Relaxed structures from a DFT study of these cases:
- MoCl5 adsorbed on a full inhibitor layer of 1-octanethiol (bound by OctSH → C8H17S* + ½ H2; 5.9 per nm²) on bare Mo(110)
- the reaction [C8H17S]* + MoCl5 → Cl* + [C8H17S]MoCl4* at a full inhibitor layer of 1-octanethiol (bound by OctSH → C8H17S* + ½ H2; 5.9 per nm²) on bare Mo(110)
- the reaction MoCl5 → MoCl4* + Cl* at a full inhibitor layer of 1-octanethiol (bound by OctSH → C8H17S* + ½ H2; 5.9 per nm²) on bare Mo(110)
- MoCl5 adsorbed on a full inhibitor layer of 1-octanethiol (bound by OctSH → C8H17S* + ½ H2; 5.9 per nm²), less one molecule per cell, on bare Mo(110)
- the reaction [C8H17S]* + MoCl5 → Cl* + [C8H17S]MoCl4* at a full inhibitor layer of 1-octanethiol (bound by OctSH → C8H17S* + ½ H2; 5.9 per nm²), less one molecule per cell, on bare Mo(110)
- the reaction MoCl5 → MoCl5* (between the inhibitors) at a full inhibitor layer of 1-octanethiol (bound by OctSH → C8H17S* + ½ H2; 5.9 per nm²), less one molecule per cell, on bare Mo(110)
- the reaction MoCl5 → MoCl4* + Cl* at a full inhibitor layer of 1-octanethiol (bound by OctSH → C8H17S* + ½ H2; 5.9 per nm²), less one molecule per cell, on bare Mo(110)

They can include metastable forms and reference structures, such as a clean host or a free molecule. Learned potentials proposed many of the starting structures, and made any amorphous part.

A slab (C64Cl5H136Mo89S8), relaxed in r2SCAN+rVV10 with the first 44 atoms held:
302
Lattice="12.9631 0 0 -6.1003 11.8623 0 0 0 35" pbc="T T F"
Mo 6.482 0 6
Mo 9.15 0.539 6
Mo 11.819 1.078 6
Mo 1.525 1.618 6
Mo 4.194 2.157 6
Mo 6.863 2.696 6
Mo 9.532 3.235 6
Mo -0.762 3.774 6
Mo 1.906 4.314 6
Mo 4.575 4.853 6
Mo 7.244 5.392 6
Mo -3.05 5.931 6
Mo -0.381 6.47 6
Mo 2.288 7.01 6
Mo 4.957 7.549 6
Mo 7.625 8.088 6
Mo -2.669 8.627 6
Mo 0 9.166 6
Mo 2.669 9.706 6
Mo 5.338 10.245 6
Mo -4.957 10.784 6
Mo -2.288 11.323 6
Mo 0 0 8.223
Mo 2.669 0.539 8.223
Mo 5.338 1.078 8.223
Mo 8.007 1.618 8.223
Mo 10.676 2.157 8.223
Mo 0.381 2.696 8.223
Mo 3.05 3.235 8.223
Mo 5.719 3.774 8.223
Mo 8.388 4.314 8.223
Mo -1.906 4.853 8.223
Mo 0.763 5.392 8.223
Mo 3.431 5.931 8.223
Mo 6.1 6.47 8.223
Mo 8.769 7.01 8.223
Mo -1.525 7.549 8.223
Mo 1.144 8.088 8.223
Mo 3.813 8.627 8.223
Mo 6.482 9.166 8.223
Mo -3.813 9.706 8.223
Mo -1.144 10.245 8.223
Mo 1.525 10.784 8.223
Mo 4.194 11.323 8.223
Mo 9.156 0.531 10.444
Mo 6.83 2.701 10.413
Mo 9.549 3.212 10.415
Mo -0.759 3.791 10.443
Mo 7.246 5.407 10.41
Mo -3.061 5.973 10.445
Mo 4.938 7.581 10.413
Mo 2.64 9.718 10.427
Mo 5.328 10.234 10.44
Mo -2.283 11.32 10.421
Mo 0.39 11.86 10.442
Mo 11.832 1.098 10.501
Mo 1.537 1.614 10.459
Mo 4.208 2.148 10.503
Mo 1.919 4.293 10.467
Mo 4.582 4.852 10.456
Mo -0.39 6.463 10.477
Mo 2.269 6.992 10.484
Mo 7.617 8.11 10.476
Mo -2.681 8.624 10.459
Mo 0.008 9.143 10.486
Mo -4.966 10.792 10.454
Mo 7.984 1.608 12.539
Mo 8.411 4.248 12.522
Mo -1.908 4.764 12.495
Mo 6.087 6.477 12.535
Mo 3.127 3.233 12.623
Mo 1.189 8.141 12.629
Mo 3.808 8.614 12.603
Mo -3.829 9.715 12.622
Mo -1.117 10.248 12.562
Mo 4.159 11.291 12.579
Mo 6.761 11.78 12.578
Mo 2.645 0.53 12.675
Mo 5.318 1.112 12.717
Mo 0.398 2.71 12.736
Mo 5.805 3.85 12.68
Mo 3.491 5.963 12.651
Mo 8.775 6.899 12.662
Mo -1.616 7.588 12.741
Mo 1.503 10.806 12.705
Mo 10.615 2.106 12.767
Mo 0.958 5.262 12.798
Mo 6.475 9.164 12.761
S 7.265 5.406 14.33
S 9.209 0.794 14.409
S 1.038 1.078 14.372
S -1.244 3.55 14.424
Cl 0.052 6.82 14.372
S 4.76 2.728 14.467
S 5.023 8.364 14.654
Mo -2.326 9.397 14.697
S 0.286 9.711 14.651
S 2.576 5.146 14.773
Cl -2.052 11.816 14.821
Cl -2.914 7.008 14.894
Cl -4.86 9.523 14.924
H 5.387 10.54 15.706
H 9.047 2.61 15.919
H 2.95 7.298 15.851
H 1.65 11.183 15.949
H 6.417 3.355 16.044
H 7.364 7.109 15.962
C 4.881 9.623 16.023
C 8.858 1.548 16.079
H 2.184 2.136 16.149
C 7.112 6.054 16.075
H 3.812 9.834 16.117
H 7.781 1.417 16.206
C 1.275 1.527 16.152
C 5.349 3.169 16.159
C -1.55 3.771 16.248
C 2.442 6.386 16.168
C 0.76 10.611 16.197
H 10.357 4.039 16.298
H 6.041 5.984 16.269
H 1.392 6.617 16.341
H 0.432 2.177 16.388
H 4.845 4.115 16.363
H -0.943 5.799 16.367
H -0.068 11.289 16.403
H -1.41 2.798 16.72
H 0.361 4.656 16.669
H -3.861 11.594 16.828
C -0.698 4.861 16.862
H -5.604 11.543 16.929
H 8.995 5.595 17.01
C 1.364 0.334 17.079
H 10.701 0.987 17.059
H 5.763 1.313 17.177
H 4.068 1.742 17.175
H 7.781 4.33 17.213
C 7.929 5.415 17.178
H 6.546 8.949 17.202
Cl -2.292 9.385 17.187
C 9.621 0.978 17.253
C 5.076 2.161 17.261
H 4.133 5.713 17.329
H 0.285 8.852 17.348
C 5.458 9.032 17.298
H 2.006 9.247 17.314
C 3.043 5.782 17.425
H 5.084 8.007 17.413
C 1 9.678 17.374
H 3.254 11.788 17.391
H 2.68 4.75 17.538
H 9.642 2.797 18.418
C -0.931 5.037 18.362
C 9.289 1.763 18.521
C 7.501 6.039 18.508
H 7.725 7.112 18.483
H 5.533 10.83 18.498
C 1.445 0.738 18.554
H 8.196 1.83 18.614
C 5.238 2.84 18.619
H 6.171 3.418 18.629
H -2.008 5.096 18.561
H 6.408 5.957 18.599
H 3.152 7.567 18.633
C 5.118 9.816 18.56
H 4.028 9.938 18.631
H 2.119 1.597 18.678
H 4.434 3.575 18.737
H -0.525 6.012 18.656
C 2.707 6.567 18.689
H 1.623 6.723 18.746
C 0.814 10.453 18.675
H -0.215 10.831 18.693
H 1.469 11.335 18.679
H 0.461 1.073 18.908
H 0.746 3.819 18.914
H -0.792 2.989 19.027
H -4.739 10.539 19.149
H -3.134 11.191 19.079
C -0.301 3.951 19.218
C -4.154 11.434 19.396
H 10.948 1.117 19.743
C 8.136 5.419 19.745
H 9.225 5.548 19.711
H 4.386 1.211 19.756
C 9.852 1.153 19.797
H 6.136 1.274 19.8
C 5.236 1.901 19.819
H 7.953 4.337 19.754
H 6.721 9.044 19.772
C 5.629 9.131 19.821
H 9.523 0.109 19.875
H 4.267 5.682 19.886
C 3.184 5.859 19.95
H 5.251 8.1 19.852
H 0.398 8.772 19.947
H 2.089 9.244 19.928
C 1.066 9.642 19.937
H 2.722 4.863 19.995
C -0.352 4.247 20.71
H 0.128 5.216 20.903
C -4.179 11.652 20.901
C 9.422 1.911 21.045
H 9.766 2.951 20.979
H -1.396 4.358 21.03
H 6.499 5.953 21.031
C 7.595 6.036 21.029
H 7.812 7.111 21.033
H 8.324 1.963 21.07
C 5.174 2.684 21.125
H 5.948 3.465 21.11
C 5.237 9.852 21.103
H 5.595 10.889 21.062
H 2.429 0.73 21.155
H 4.217 3.219 21.173
C 2.874 6.61 21.236
H 3.378 7.584 21.221
H 4.142 9.918 21.164
C 0.855 10.467 21.199
H -0.169 10.862 21.205
H 1.512 11.348 21.165
H -5.214 11.766 21.249
H -0.106 2.192 21.291
H 1.386 3.103 21.253
H 1.801 6.831 21.282
H -3.982 9.554 21.331
H -2.467 10.425 21.326
C 0.327 3.169 21.542
C -3.515 10.499 21.644
C 9.922 1.289 22.341
H 11.019 1.26 22.336
H 7.933 4.326 22.292
C 8.142 5.403 22.3
H 9.237 5.498 22.318
H 6.868 9.134 22.307
H 9.597 0.242 22.393
H 4.591 1.045 22.398
H 6.317 1.342 22.362
C 5.343 1.847 22.383
H 4.365 5.624 22.437
H 5.43 8.141 22.398
C 5.773 9.184 22.361
H 2.788 4.866 22.491
C 3.289 5.844 22.483
H 0.452 8.831 22.541
H 2.135 9.309 22.487
C 1.113 9.707 22.492
C 0.227 3.39 23.045
C -3.576 10.61 23.161
H -0.83 3.415 23.335
H 0.633 4.377 23.296
H 9.761 3.076 23.524
H 6.466 5.924 23.537
H -4.624 10.687 23.477
H -3.1 11.546 23.476
H 0.543 1.322 23.619
C 9.443 2.029 23.583
H 8.346 2.052 23.585
H 2.016 2.284 23.575
H 5.966 3.492 23.612
C 7.559 6.022 23.564
H 7.757 7.099 23.561
H -3.397 8.491 23.581
H -1.86 9.351 23.568
C 5.364 9.898 23.643
H 5.723 10.933 23.607
C 5.226 2.683 23.652
H 4.249 3.178 23.663
H 4.269 9.966 23.683
C 0.912 10.565 23.734
H -0.11 10.962 23.736
H 1.57 11.44 23.672
C 0.954 2.312 23.837
C 2.976 6.58 23.778
H 1.904 6.804 23.815
H 3.484 7.552 23.769
C -2.911 9.431 23.858
C 8.097 5.404 24.846
C 9.949 1.41 24.878
H 11.042 1.406 24.907
C 5.409 1.883 24.933
H 0.879 2.475 24.914
H 7.862 4.337 24.899
H 9.184 5.502 24.903
C 5.884 9.214 24.9
H 6.977 9.169 24.898
H -2.952 9.521 24.946
H 9.615 0.373 24.974
H 4.672 1.078 25.003
H 6.4 1.423 24.975
H 4.454 5.578 25.013
C 3.382 5.798 25.02
H 5.515 8.187 24.969
C 1.176 9.817 25.033
H 2.853 4.842 25.071
H 0.511 8.955 25.13
H 2.203 9.443 25.069
H 7.672 5.883 25.731
H 9.593 1.959 25.752
H 5.296 2.515 25.817
H 5.574 9.744 25.803
H 3.16 6.352 25.934
H 1.022 10.457 25.904

A slab (C56ClH119Mo88S7), relaxed in r2SCAN+rVV10 with the first 44 atoms held:
271
Lattice="12.9631 0 0 -6.1003 11.8623 0 0 0 35" pbc="T T F"
Mo 6.482 0 6
Mo 9.15 0.539 6
Mo 11.819 1.078 6
Mo 1.525 1.618 6
Mo 4.194 2.157 6
Mo 6.863 2.696 6
Mo 9.532 3.235 6
Mo -0.762 3.774 6
Mo 1.906 4.314 6
Mo 4.575 4.853 6
Mo 7.244 5.392 6
Mo -3.05 5.931 6
Mo -0.381 6.47 6
Mo 2.288 7.01 6
Mo 4.957 7.549 6
Mo 7.625 8.088 6
Mo -2.669 8.627 6
Mo 0 9.166 6
Mo 2.669 9.706 6
Mo 5.338 10.245 6
Mo -4.957 10.784 6
Mo -2.288 11.323 6
Mo 0 0 8.223
Mo 2.669 0.539 8.223
Mo 5.338 1.078 8.223
Mo 8.007 1.618 8.223
Mo 10.676 2.157 8.223
Mo 0.381 2.696 8.223
Mo 3.05 3.235 8.223
Mo 5.719 3.774 8.223
Mo 8.388 4.314 8.223
Mo -1.906 4.853 8.223
Mo 0.763 5.392 8.223
Mo 3.431 5.931 8.223
Mo 6.1 6.47 8.223
Mo 8.769 7.01 8.223
Mo -1.525 7.549 8.223
Mo 1.144 8.088 8.223
Mo 3.813 8.627 8.223
Mo 6.482 9.166 8.223
Mo -3.813 9.706 8.223
Mo -1.144 10.245 8.223
Mo 1.525 10.784 8.223
Mo 4.194 11.323 8.223
Mo 9.161 0.54 10.444
Mo 1.542 1.613 10.436
Mo 6.841 2.721 10.405
Mo 4.569 4.852 10.448
Mo 7.242 5.393 10.447
Mo -3.06 5.949 10.431
Mo 4.938 7.558 10.435
Mo 2.648 9.713 10.447
Mo 5.346 10.227 10.44
Mo -2.25 11.316 10.412
Mo 6.483 0.001 10.46
Mo 11.839 1.098 10.501
Mo 4.189 2.162 10.474
Mo 9.548 3.219 10.452
Mo -0.778 3.784 10.464
Mo 1.878 4.318 10.482
Mo -0.394 6.483 10.47
Mo 2.285 7.014 10.46
Mo 7.626 8.08 10.453
Mo -2.666 8.624 10.472
Mo 0.017 9.173 10.488
Mo -4.945 10.768 10.455
Mo 2.671 0.479 12.548
Mo 7.981 1.651 12.531
Mo 5.323 1.058 12.643
Mo 3.105 3.234 12.643
Mo 5.738 3.781 12.633
Mo 8.372 4.284 12.572
Mo -1.851 4.879 12.596
Mo 3.438 5.971 12.639
Mo 6.07 6.429 12.59
Mo 8.81 7.017 12.63
Mo -1.577 7.497 12.65
Mo 1.16 8.18 12.619
Mo 3.807 8.617 12.648
Mo -3.84 9.664 12.587
Mo -1.119 10.275 12.604
Mo 4.239 11.294 12.576
Mo 0.821 5.412 12.684
Mo 6.508 9.18 12.66
Mo 1.572 10.846 12.675
Mo 6.828 11.759 12.65
Mo 10.612 2.096 12.768
Mo 0.437 2.681 12.758
S 9.06 0.596 14.362
S 1.25 1.036 14.355
S -1.183 3.455 14.398
S 7.585 5.759 14.38
S 4.611 2.708 14.514
Cl -0.558 8.701 14.584
S 2.191 5.593 14.72
S 5.198 8.512 14.651
H 2.263 7.946 15.382
H 5.22 10.8 15.473
H 4.77 4.775 15.689
H 3.584 0.353 15.784
H 7.58 7.59 15.826
H 8.539 2.258 15.945
H -3.006 6.716 15.899
C 2.039 7.012 15.909
C 7.821 6.547 16.03
C 5.148 9.824 15.961
C 8.615 1.176 16.081
C 4.74 3.746 16.054
C 1.626 1.14 16.156
C -1.156 3.404 16.246
H 0.994 7.036 16.231
H 7.613 0.78 16.26
H 1.857 2.195 16.324
H 0.552 4.675 16.314
H 4.166 9.731 16.435
H 7.23 9.763 16.447
C 2.792 0.246 16.533
H -0.686 2.456 16.51
H 10.758 3.381 16.549
H 6.841 3.692 16.477
H -0.975 5.505 16.522
H -3.615 11.056 16.505
H 3.78 3.604 16.56
C 9.199 6.421 16.636
H 0.714 0.88 16.7
H 7.05 6.136 16.687
H 4.011 6.895 16.726
H 10.623 0.952 16.788
C -0.422 4.604 16.805
H 9.406 5.378 16.91
C 5.897 3.459 16.984
C 6.271 9.598 16.957
C 2.977 6.795 17.081
C 9.604 0.817 17.166
H 5.933 2.396 17.253
H 6.266 8.549 17.274
H 2.874 5.766 17.448
H 3.413 11.622 17.431
H -3.784 8.367 17.542
H -0.749 11.852 17.521
C 3.331 0.624 17.905
H 3.556 1.698 17.911
H 5.552 5.355 17.942
C -3.696 7.323 17.867
H 2.758 8.792 17.891
H 6.201 11.534 17.913
H 9.409 2.742 18.117
H 1.796 3.811 18.132
H -1.555 7.38 18.109
C 5.743 4.317 18.241
C 2.741 7.753 18.246
C 6.184 10.475 18.197
C -0.21 4.567 18.318
C -1.51 11.729 18.304
C 9.4 1.683 18.407
H -1.717 10.652 18.354
H 8.39 7.13 18.5
H 7.846 4.543 18.64
H 0.01 5.59 18.647
H 2.559 0.48 18.673
H 0.66 2.612 18.722
C -2.445 7.151 18.71
H 1.735 7.591 18.657
H -4.689 10.336 18.702
H 5.216 10.313 18.688
H 8.402 1.501 18.821
C 0.931 3.674 18.794
H 4.839 4.003 18.779
H -1.136 4.282 18.833
H 4.78 7.749 18.917
H -2.357 6.098 19.001
H 11.447 1.636 19.064
C 6.931 4.289 19.191
C 7.302 10.197 19.193
C 3.784 7.57 19.343
H 1.089 11.652 19.385
C 10.449 1.45 19.484
H 7.268 9.139 19.487
C 5.125 0.366 19.637
H 5.308 1.447 19.559
H 7.081 3.271 19.573
H 3.784 6.521 19.669
H -2.483 9.071 19.687
H 10.444 0.394 19.778
H 3.335 3.218 20.036
H 6.639 6.273 19.963
C -2.456 8.011 19.965
H 0.438 0.264 20.146
C 0.291 11.551 20.133
C 1.347 4.008 20.222
H 3.567 9.521 20.227
H 0.123 10.472 20.245
H 1.638 5.067 20.259
H -0.334 7.918 20.346
H 4.342 0.259 20.401
H 10.344 3.379 20.431
C 6.767 5.255 20.356
C 7.231 11.07 20.437
H -3.387 7.825 20.518
C 3.591 8.472 20.553
C 10.251 2.322 20.714
C 2.496 3.158 20.74
H 2.2 2.1 20.755
H 8.871 5.406 20.787
H 0.482 3.913 20.892
H 5.836 5.027 20.893
C -1.275 7.759 20.891
H 6.243 10.955 20.903
H 2.609 8.276 21.003
H -3.664 10.876 21.011
H 9.225 2.203 21.084
H 5.66 8.467 21.134
H -1.27 6.701 21.191
H 7.012 1.358 21.329
C 7.933 5.235 21.334
H 2.838 11.59 21.304
C 6.852 0.28 21.46
H -0.708 2.058 21.46
C -4.657 10.752 21.465
C 4.683 8.289 21.601
H -4.722 9.69 21.74
C 11.227 2.008 21.839
H 8.023 4.235 21.777
H -1.213 9.689 21.833
H 5.013 2.86 21.904
H 4.697 7.24 21.927
H 7.74 7.268 21.99
C 2.01 11.496 22.01
C 2.979 3.575 22.123
H 3.242 4.639 22.1
C -1.296 8.638 22.135
H 6.039 0.189 22.191
H 11.081 0.97 22.165
H 1.854 10.43 22.186
C 7.804 6.271 22.441
H 1.482 0.796 22.459
H 4.559 10.24 22.495
C 4.173 2.759 22.598
H 0.793 8.356 22.648
H -2.271 8.547 22.625
H 3.924 1.697 22.653
H -1.719 3.973 22.706
C -4.749 11.603 22.725
H 2.155 3.482 22.839
C 4.542 9.193 22.819
H -3.05 6.355 22.928
H 8.425 0.086 22.953
C 11.082 2.939 23.034
H 6.853 6.121 22.966
C -0.191 8.292 23.122
H -5.76 11.522 23.141
H 3.559 9.036 23.277
H 10.047 2.898 23.396
C 8.954 6.226 23.436
H 6.625 9.108 23.422
H -2.709 11.27 23.386
H -0.308 7.271 23.494
H 4.516 3.074 23.585
H 0.114 2.649 23.83
C -3.727 11.205 23.78
C 5.633 8.962 23.857
H 8.986 5.265 23.955
H -0.189 8.964 23.983
H -3.883 10.172 24.103
C -0.925 2.599 24.168
H 8.867 7.011 24.191
H 5.594 7.941 24.246
H 11.864 1.584 24.535
H 5.535 9.645 24.703
H -3.786 11.845 24.662
H -1.035 3.284 25.011

A molecule (C8Cl4H17MoS, net moment 1 μB), relaxed in r2SCAN+rVV10:
31
C8Cl4H17MoS
C 2.679 -2.162 4.358
C 2.241 -0.913 3.605
C 1.6 -1.229 2.259
C 1.159 0.012 1.495
C 0.515 -0.308 0.152
C 0.073 0.936 -0.61
C -0.582 0.601 -1.946
C -1.009 1.861 -2.681
S -1.782 1.503 -4.293
H 3.134 -1.915 5.318
H 3.409 -2.732 3.779
H 1.828 -2.819 4.552
H 1.533 -0.343 4.215
H 3.104 -0.256 3.446
H 0.736 -1.886 2.416
H 2.308 -1.801 1.647
H 2.024 0.667 1.336
H 0.453 0.583 2.108
H -0.351 -0.961 0.31
H 1.22 -0.879 -0.463
H -0.634 1.507 0.003
H 0.938 1.589 -0.775
H 0.11 0.028 -2.57
H -1.459 -0.03 -1.777
H -0.142 2.473 -2.947
H -1.695 2.464 -2.089
Mo -3.934 0.9 -4.175
Cl -4.041 1.244 -1.878
Cl -3.802 0.578 -6.462
Cl -4.25 -1.307 -3.853
Cl -5.384 2.598 -4.478
